Relaxed structures: I41/amd Sn(110) on Fm-3m HoAs(100)

5 cells of Sn(110) on 4 of HoAs(100), with [1-10] along [011]; the film is strained by +2.4% and −1.2% in the plane and −0.1% along its normal. The learned potential PET-MAD placed the film on the substrate, for up to three pairs of terminations. DFT then relaxed up to 6 Å on each side of the interface, with the rest of the substrate held and the rest of the film rigid, and the same atoms of each slab alone.

The interface (As16Ho16Sn30), relaxed in r2SCAN+rVV10:
62
Lattice="-8.1507 0 0 -4.0753 -8.1507 0 0 0 35.84" pbc="T T F"
As -8.152 -8.145 6.998
As -4.076 -8.145 6.998
As -8.152 -4.07 6.998
As -4.076 -4.07 6.998
Ho -10.191 -6.106 7.141
Ho -6.116 -6.106 7.141
Ho -6.116 -2.031 7.141
Ho -2.04 -2.031 7.141
Ho -8.151 -8.147 9.944
Ho -4.076 -8.147 9.944
Ho -8.151 -4.072 9.944
Ho -4.076 -4.072 9.944
As -10.191 -6.109 9.973
As -6.115 -6.109 9.973
As -6.115 -2.034 9.973
As -2.04 -2.034 9.973
As -8.134 -8.143 12.826
Ho -6.086 -6.105 12.843
As -8.131 -4.072 12.824
As -4.062 -4.074 12.82
Ho -6.088 -2.037 12.845
Ho -2.021 -2.031 12.849
As -8.135 -0.003 12.829
Ho -10.172 -6.113 12.851
Ho -8.153 -4.077 15.643
Ho -4.026 -4.066 15.647
Ho -12.213 -8.135 15.66
Ho -4.055 -0.013 15.65
As -10.18 -6.121 15.78
As -6.118 -6.094 15.781
As -6.118 -2.032 15.803
As -2.029 -2.036 15.764
Sn -4.736 -5.8 18.395
Sn -4.708 -2.431 18.423
Sn -8.679 -7.337 18.673
Sn -0.556 -0.795 18.695
Sn -8.663 -4.038 18.765
Sn -6.857 -5.869 20.511
Sn -6.836 -2.532 20.526
Sn -2.814 -1.041 20.539
Sn -10.933 -7.433 20.55
Sn -2.806 -4.268 20.552
Sn -5.007 -7.234 22.635
Sn -9.097 -5.523 22.628
Sn -5.029 -3.916 22.61
Sn -9.083 -2.336 22.631
Sn -5.047 -0.617 22.595
Sn -7.193 -7.626 24.645
Sn -3.118 -5.995 24.645
Sn -7.193 -4.365 24.645
Sn -3.118 -2.735 24.645
Sn -7.193 -1.105 24.645
Sn -9.23 -6.825 26.766
Sn -5.155 -5.195 26.766
Sn -9.23 -3.565 26.766
Sn -5.155 -1.935 26.766
Sn -1.08 -0.304 26.766
Sn -11.27 -7.633 28.763
Sn -7.194 -6.003 28.763
Sn -3.119 -4.373 28.763
Sn -7.195 -2.743 28.763
Sn -3.119 -1.113 28.763

The strained slab of I41/amd Sn(110) alone (Sn30), relaxed in r2SCAN+rVV10:
30
Lattice="-8.1507 0 0 -4.0753 -8.1507 0 0 0 24" pbc="T T F"
Sn -8.688 -7.444 6.871
Sn -4.615 -5.812 6.87
Sn -8.691 -4.184 6.873
Sn -4.615 -2.555 6.872
Sn -0.538 -0.925 6.87
Sn -10.968 -7.566 8.777
Sn -6.893 -5.936 8.78
Sn -2.818 -4.307 8.781
Sn -6.893 -2.677 8.78
Sn -2.817 -1.047 8.779
Sn -4.875 -7.273 11
Sn -8.95 -5.643 11.001
Sn -4.875 -4.012 11.002
Sn -8.95 -2.382 11.001
Sn -4.875 -0.752 11
Sn -7.115 -7.552 12.989
Sn -3.04 -5.922 12.989
Sn -7.115 -4.292 12.989
Sn -3.039 -2.662 12.989
Sn -7.115 -1.032 12.989
Sn -9.152 -6.752 15.11
Sn -5.077 -5.122 15.11
Sn -9.152 -3.492 15.11
Sn -5.077 -1.862 15.11
Sn -1.001 -0.231 15.11
Sn -11.191 -7.56 17.107
Sn -7.116 -5.93 17.107
Sn -3.041 -4.3 17.107
Sn -7.116 -2.67 17.107
Sn -3.041 -1.04 17.107
